Relaxed structures: Fd-3m Si(100) on Fm-3m NaBr(100)

5 cells of Si(100) on 4 of NaBr(100), with [031] along [011]; the film is strained by −3.0% and −3.0% in the plane and +2.7% along its normal. The learned potential PET-MAD placed the film on the substrate, for up to three pairs of terminations. DFT then relaxed up to 6 Å on each side of the interface, with the rest of the substrate held and the rest of the film rigid, and the same atoms of each slab alone.

The interface (Br28H10Na28Si85), relaxed in r2SCAN+rVV10:
151
Lattice="8.3299 0 0 0 8.3299 0 0 0 57.6" pbc="T T F"
Br 2.084 2.077 6.635
Br 6.249 2.077 6.635
Br 2.084 6.242 6.635
Br 6.249 6.242 6.635
Na 0.003 4.162 6.764
Na 4.168 4.162 6.764
Na 0.003 8.327 6.764
Na 4.168 8.327 6.764
Na 2.091 2.085 9.626
Na 6.256 2.085 9.626
Na 2.091 6.25 9.626
Na 6.256 6.25 9.626
Br 0 4.162 9.663
Br 4.165 4.162 9.663
Br 0 8.327 9.663
Br 4.165 8.327 9.663
Na 0 0 12.596
Na 4.165 0 12.596
Br 2.083 2.083 12.596
Br 6.247 2.083 12.596
Na 0 4.165 12.596
Na 4.165 4.165 12.596
Br 2.083 6.247 12.596
Br 6.247 6.247 12.596
Br 0 0 15.541
Br 4.165 0 15.541
Na 2.083 2.083 15.541
Na 6.247 2.083 15.541
Br 0 4.165 15.541
Br 4.165 4.165 15.541
Na 2.083 6.247 15.541
Na 6.247 6.247 15.541
Na 0 0 18.486
Na 4.165 0 18.486
Br 2.083 2.083 18.486
Br 6.247 2.083 18.486
Na 0 4.165 18.486
Na 4.165 4.165 18.486
Br 2.083 6.247 18.486
Br 6.247 6.247 18.486
Na 2.074 6.238 21.324
Na 6.229 2.078 21.373
Na 2.077 2.103 21.497
Br 0.014 4.208 21.47
Br 4.126 4.207 21.465
Na 6.224 6.272 21.47
Br 0.04 8.299 21.455
Br 4.096 8.306 21.453
Br 6.24 2.046 24.156
Na 8.272 0.067 24.43
Br 2.109 2.106 24.437
Na 8.19 4.089 24.436
Br 6.153 6.345 24.362
Na 4.196 0.118 24.462
Na 4.314 4.11 24.495
Br 2.045 6.095 25.352
Si 4.2 2.912 27.301
Si 7.369 4.38 27.341
Si 8.148 0.669 27.356
Si 1.184 5.488 27.618
Si 6.159 7.986 27.978
Si 4.415 1.02 28.665
Si 7.796 2.547 28.737
Si 2.736 4.082 28.686
Si 0.987 7.529 28.744
Si 6.22 5.82 28.763
Si 2.777 0.016 30.029
Si 4.421 5.051 30.044
Si 6.116 1.789 30.149
Si 1.141 3.254 30.169
Si 7.792 6.673 30.272
Si 6.92 0.068 31.539
Si 1.979 1.618 31.538
Si 5.228 3.416 31.524
Si 0.304 4.95 31.55
Si 3.603 6.703 31.477
Si 0.274 0.855 32.915
Si 3.606 2.521 32.915
Si 6.938 4.187 32.915
Si 1.94 5.853 32.915
Si 5.272 7.519 32.915
Si 4.439 0.855 34.309
Si 7.771 2.521 34.309
Si 2.773 4.187 34.309
Si 6.105 5.853 34.309
Si 1.107 7.519 34.309
Si 2.773 0.022 35.703
Si 6.105 1.688 35.703
Si 1.107 3.354 35.703
Si 4.439 5.02 35.703
Si 7.771 6.686 35.703
Si 6.938 0.022 37.097
Si 1.94 1.688 37.097
Si 5.272 3.354 37.097
Si 0.274 5.02 37.097
Si 3.606 6.686 37.097
Si 0.274 0.855 38.491
Si 3.606 2.521 38.491
Si 6.938 4.187 38.491
Si 1.94 5.853 38.491
Si 5.272 7.519 38.491
Si 4.439 0.855 39.885
Si 7.771 2.521 39.885
Si 2.773 4.187 39.885
Si 6.105 5.853 39.885
Si 1.107 7.519 39.885
Si 2.773 0.022 41.279
Si 6.105 1.688 41.279
Si 1.107 3.354 41.279
Si 4.439 5.02 41.279
Si 7.771 6.686 41.279
Si 6.938 0.022 42.673
Si 1.94 1.688 42.673
Si 5.272 3.354 42.673
Si 0.274 5.02 42.673
Si 3.606 6.686 42.673
Si 0.274 0.855 44.067
Si 3.606 2.521 44.067
Si 6.938 4.187 44.067
Si 1.94 5.853 44.067
Si 5.272 7.519 44.067
Si 4.442 0.856 45.456
Si 7.774 2.522 45.456
Si 2.776 4.188 45.456
Si 6.108 5.854 45.456
Si 1.11 7.52 45.456
Si 6.122 1.665 46.845
Si 1.124 3.331 46.845
Si 4.456 4.997 46.845
Si 7.788 6.663 46.845
Si 2.79 8.329 46.845
Si 1.958 1.661 48.233
Si 5.29 3.327 48.233
Si 0.292 4.994 48.233
Si 3.624 6.659 48.233
Si 6.956 8.325 48.233
Si 0.143 1.129 49.559
Si 3.475 2.795 49.559
Si 6.807 4.461 49.559
Si 1.809 6.127 49.559
Si 5.141 7.793 49.559
H 4.479 0.779 49.743
H 7.811 2.445 49.743
H 2.813 4.111 49.743
H 6.145 5.777 49.743
H 1.147 7.443 49.743
H 0.376 0.676 50.954
H 3.708 2.342 50.954
H 7.04 4.008 50.954
H 2.042 5.674 50.954
H 5.374 7.34 50.954

The strained slab of Fd-3m Si(100) alone (H10Si85), relaxed in r2SCAN+rVV10:
95
Lattice="8.3299 0 0 0 8.3299 0 0 0 38.4" pbc="T T F"
Si 8.165 0.686 7.385
Si 4.269 2.903 7.368
Si 7.33 4.367 7.506
Si 1.038 5.382 8.061
Si 6.192 8.032 8.13
Si 4.444 1.059 8.831
Si 2.789 4.037 8.825
Si 0.984 7.571 8.85
Si 7.805 2.506 8.876
Si 6.218 5.854 8.922
Si 2.789 0.024 10.165
Si 4.427 5.066 10.203
Si 6.133 1.8 10.324
Si 1.156 3.241 10.31
Si 7.805 6.69 10.424
Si 3.604 6.716 11.632
Si 6.934 0.079 11.706
Si 1.993 1.613 11.696
Si 5.239 3.432 11.683
Si 0.319 4.952 11.695
Si 0.286 0.861 13.071
Si 3.618 2.527 13.071
Si 6.95 4.193 13.071
Si 1.952 5.859 13.071
Si 5.284 7.525 13.071
Si 4.451 0.861 14.465
Si 7.783 2.527 14.465
Si 2.785 4.193 14.465
Si 6.117 5.859 14.465
Si 1.119 7.525 14.465
Si 2.785 0.028 15.859
Si 6.117 1.694 15.859
Si 1.119 3.36 15.859
Si 4.451 5.026 15.859
Si 7.783 6.692 15.859
Si 6.95 0.028 17.253
Si 1.952 1.694 17.253
Si 5.284 3.36 17.253
Si 0.286 5.026 17.253
Si 3.618 6.692 17.253
Si 0.286 0.861 18.647
Si 3.618 2.527 18.647
Si 6.95 4.193 18.647
Si 1.952 5.859 18.647
Si 5.284 7.525 18.647
Si 4.451 0.861 20.041
Si 7.783 2.527 20.041
Si 2.785 4.193 20.041
Si 6.117 5.859 20.041
Si 1.119 7.525 20.041
Si 2.785 0.028 21.435
Si 6.117 1.694 21.435
Si 1.119 3.36 21.435
Si 4.451 5.026 21.435
Si 7.783 6.692 21.435
Si 6.95 0.028 22.829
Si 1.952 1.694 22.829
Si 5.284 3.36 22.829
Si 0.286 5.026 22.829
Si 3.618 6.692 22.829
Si 0.286 0.861 24.223
Si 3.618 2.527 24.223
Si 6.95 4.193 24.223
Si 1.952 5.859 24.223
Si 5.284 7.525 24.223
Si 4.454 0.862 25.613
Si 7.786 2.528 25.613
Si 2.788 4.194 25.613
Si 6.12 5.86 25.613
Si 1.122 7.526 25.613
Si 2.802 0.004 27.001
Si 6.134 1.67 27.001
Si 1.136 3.336 27.001
Si 4.468 5.002 27.001
Si 7.8 6.668 27.001
Si 6.968 0.001 28.389
Si 1.97 1.667 28.389
Si 5.302 3.333 28.389
Si 0.304 4.999 28.389
Si 3.636 6.665 28.389
Si 0.155 1.134 29.715
Si 3.487 2.8 29.715
Si 6.819 4.466 29.715
Si 1.821 6.132 29.715
Si 5.153 7.798 29.715
H 4.491 0.784 29.899
H 7.823 2.45 29.899
H 2.825 4.116 29.899
H 6.157 5.782 29.899
H 1.159 7.448 29.899
H 0.388 0.682 31.11
H 3.72 2.348 31.11
H 7.052 4.014 31.11
H 2.054 5.68 31.11
H 5.386 7.346 31.11
